Relaxed structures: Mg0.1875Zn0.8125O/ZnO on Al0.25Ga0.75N(0001)

Each layer is strained to the substrate's lattice, and an alloy is one quasirandom cell.

Bulk Mg0.1875Zn0.8125O, strained in its (0001) plane (Mg0.1875Zn0.8125O), relaxed in r2SCAN+rVV10:
{"group": "Cm", "cell": {"a": 10.953, "b": 6.324, "c": 10.614, "beta": 90.0}, "sites": [["Mg", "2a", 0.1668, 0, 0.6242], ["Mg", "2a", 0.3342, 0.5, 0.8747], ["Mg", "2a", 0.3347, 0, 0.8749], ["O", "2a", 0.1666, 0.5, 0.4393], ["O", "2a", 0.1667, 0, 0.4405], ["O", "2a", 0.168, 0.5, 0.9382], ["O", "2a", 0.1681, 0, 0.9378], ["O", "2a", 0.3318, 0, 0.6909], ["O", "2a", 0.3332, 0, 0.1882], ["O", "2a", 0.3333, 0.5, 0.1886], ["O", "2a", 0.3334, 0.5, 0.6908], ["O", "4b", 0.0833, 0.2499, 0.1888], ["O", "4b", 0.0836, 0.2484, 0.6888], ["O", "4b", 0.4158, 0.2502, 0.938], ["O", "4b", 0.4165, 0.2497, 0.439], ["Zn", "2a", 0.1662, 0, 0.1224], ["Zn", "2a", 0.1663, 0.5, 0.1228], ["Zn", "2a", 0.1665, 0.5, 0.6243], ["Zn", "2a", 0.3328, 0, 0.3726], ["Zn", "2a", 0.3333, 0.5, 0.3733], ["Zn", "4b", 0.0827, 0.2504, 0.874], ["Zn", "4b", 0.0835, 0.2494, 0.3732], ["Zn", "4b", 0.4163, 0.2486, 0.6238], ["Zn", "4b", 0.417, 0.2501, 0.1225]]}

A superlattice of the two layers (6 Mg, 48 O and 42 Zn atoms), relaxed in r2SCAN:
96
Lattice="6.324 0 0 -3.162 5.4767 0 0 0 31.8831" pbc="T T T"
O 1.58 0.921 0.657
O 4.744 0.921 0.657
O 0 3.633 0.654
O 3.162 3.629 0.658
Mg 0 1.813 1.323
Mg 3.162 1.806 1.325
Zn -1.58 4.567 1.336
Zn 1.58 4.567 1.336
O 0 1.826 3.274
O 3.162 1.845 3.276
O -1.593 4.56 3.302
O 1.593 4.56 3.302
Zn 1.589 0.919 3.987
Zn 4.735 0.919 3.987
Mg 3.162 3.649 3.987
Zn 0 3.653 3.986
O 3.162 3.653 5.936
O 1.583 0.916 5.951
O 4.741 0.916 5.951
O 0 3.653 5.951
Zn 0 1.827 6.654
Zn 3.162 1.834 6.659
Zn -1.585 4.564 6.653
Zn 1.586 4.564 6.653
O 0 1.826 8.616
O 3.162 1.827 8.619
O -1.583 4.565 8.613
O 1.583 4.565 8.613
Zn 1.581 0.91 9.32
Zn 4.743 0.91 9.32
Zn 0 3.656 9.314
Zn 3.162 3.655 9.322
O 1.58 0.923 11.278
O 4.744 0.923 11.278
O 0 3.633 11.273
O 3.162 3.629 11.281
Mg 0 1.814 11.943
Mg 3.162 1.807 11.946
Zn -1.579 4.569 11.953
Zn 1.579 4.569 11.953
O 0 1.824 13.89
O 3.162 1.842 13.894
O -1.594 4.558 13.916
O 1.594 4.558 13.916
Zn 1.588 0.916 14.6
Zn 4.736 0.916 14.6
Mg 3.162 3.647 14.598
Zn 0 3.652 14.596
O 3.162 3.651 16.545
O 1.582 0.913 16.56
O 4.742 0.913 16.56
O 0 3.652 16.559
Zn 0 1.826 17.259
Zn 3.162 1.831 17.262
Zn -1.585 4.561 17.26
Zn 1.585 4.561 17.26
O 0 1.826 19.22
O 3.162 1.826 19.223
O -1.581 4.564 19.221
O 1.581 4.564 19.221
Zn 1.581 0.913 19.924
Zn 4.743 0.913 19.924
Zn 0 3.651 19.924
Zn 3.162 3.652 19.925
O 1.581 0.914 21.887
O 4.743 0.914 21.887
O 0 3.652 21.886
O 3.162 3.652 21.887
Zn 0 1.826 22.591
Zn 3.162 1.826 22.591
Zn -1.581 4.565 22.591
Zn 1.581 4.565 22.591
O 0 1.826 24.552
O 3.162 1.826 24.552
O -1.581 4.565 24.552
O 1.581 4.565 24.552
Zn 1.581 0.914 25.255
Zn 4.743 0.914 25.255
Zn 0 3.652 25.254
Zn 3.162 3.652 25.254
O 1.581 0.915 27.215
O 4.743 0.915 27.215
O 0 3.652 27.214
O 3.162 3.652 27.214
Zn 0 1.827 27.916
Zn 3.162 1.827 27.917
Zn -1.581 4.565 27.913
Zn 1.581 4.565 27.913
O 0 1.826 29.877
O 3.162 1.826 29.879
O -1.582 4.564 29.874
O 1.582 4.564 29.874
Zn 1.581 0.909 30.58
Zn 4.743 0.909 30.58
Zn 0 3.655 30.577
Zn 3.162 3.654 30.58

A superlattice of the two layers (4 Mg, 48 O and 44 Zn atoms), relaxed in r2SCAN:
96
Lattice="6.324 0 0 -3.162 5.4767 0 0 0 31.8831" pbc="T T T"
O 0 1.827 0.646
O 3.162 1.842 0.651
O -1.593 4.56 0.65
O 1.593 4.56 0.65
Zn 1.587 0.911 1.341
Zn 4.736 0.911 1.341
Zn 0 3.661 1.335
Mg 3.162 3.654 1.331
O 1.582 0.915 3.301
O 4.741 0.915 3.301
O 0 3.654 3.297
O 3.162 3.652 3.279
Zn 0 1.828 3.999
Zn 3.162 1.835 4.004
Zn -1.586 4.563 3.997
Zn 1.586 4.563 3.997
O 0 1.826 5.959
O 3.162 1.827 5.962
O -1.582 4.564 5.955
O 1.582 4.564 5.955
Zn 1.581 0.91 6.662
Zn 4.743 0.91 6.662
Zn 0 3.655 6.658
Zn 3.162 3.655 6.664
O 1.58 0.922 8.62
O 4.744 0.922 8.62
O 0 3.632 8.616
O 3.162 3.628 8.622
Mg 0 1.813 9.287
Mg 3.162 1.806 9.289
Zn -1.579 4.568 9.297
Zn 1.579 4.568 9.297
O 0 1.824 11.235
O 3.162 1.843 11.237
O -1.593 4.558 11.26
O 1.593 4.558 11.26
Zn 1.589 0.916 11.948
Zn 4.735 0.916 11.948
Mg 3.162 3.648 11.945
Zn 0 3.652 11.946
O 1.583 0.913 13.908
O 4.741 0.913 13.908
O 0 3.651 13.907
O 3.162 3.651 13.892
Zn 0 1.825 14.607
Zn 3.162 1.831 14.614
Zn -1.585 4.561 14.609
Zn 1.585 4.561 14.609
O 0 1.824 16.566
O 3.162 1.825 16.57
O -1.581 4.563 16.567
O 1.581 4.563 16.567
Zn 1.581 0.911 17.267
Zn 4.744 0.911 17.267
Zn 0 3.65 17.266
Zn 3.162 3.651 17.269
O 1.581 0.913 19.226
O 4.743 0.913 19.226
O 0 3.651 19.225
O 3.162 3.651 19.227
Zn 0 1.826 19.929
Zn 3.162 1.825 19.929
Zn -1.581 4.564 19.929
Zn 1.581 4.564 19.929
O 0 1.826 21.888
O 3.162 1.826 21.888
O -1.581 4.565 21.889
O 1.581 4.565 21.889
Zn 1.581 0.913 22.592
Zn 4.743 0.913 22.592
Zn 0 3.652 22.592
Zn 3.162 3.652 22.592
O 1.581 0.913 24.551
O 4.743 0.913 24.551
O 0 3.652 24.551
O 3.162 3.652 24.55
Zn 0 1.826 25.252
Zn 3.162 1.826 25.252
Zn -1.581 4.564 25.252
Zn 1.581 4.564 25.252
O 0 1.827 27.21
O 3.162 1.828 27.21
O -1.582 4.565 27.211
O 1.582 4.565 27.211
Zn 1.581 0.914 27.909
Zn 4.743 0.914 27.909
Zn 0 3.653 27.91
Zn 3.162 3.652 27.913
O 1.581 0.915 29.868
O 4.743 0.915 29.868
O 0 3.653 29.87
O 3.162 3.653 29.874
Zn 0 1.827 30.571
Zn 3.162 1.824 30.575
Zn -1.578 4.568 30.573
Zn 1.578 4.568 30.573
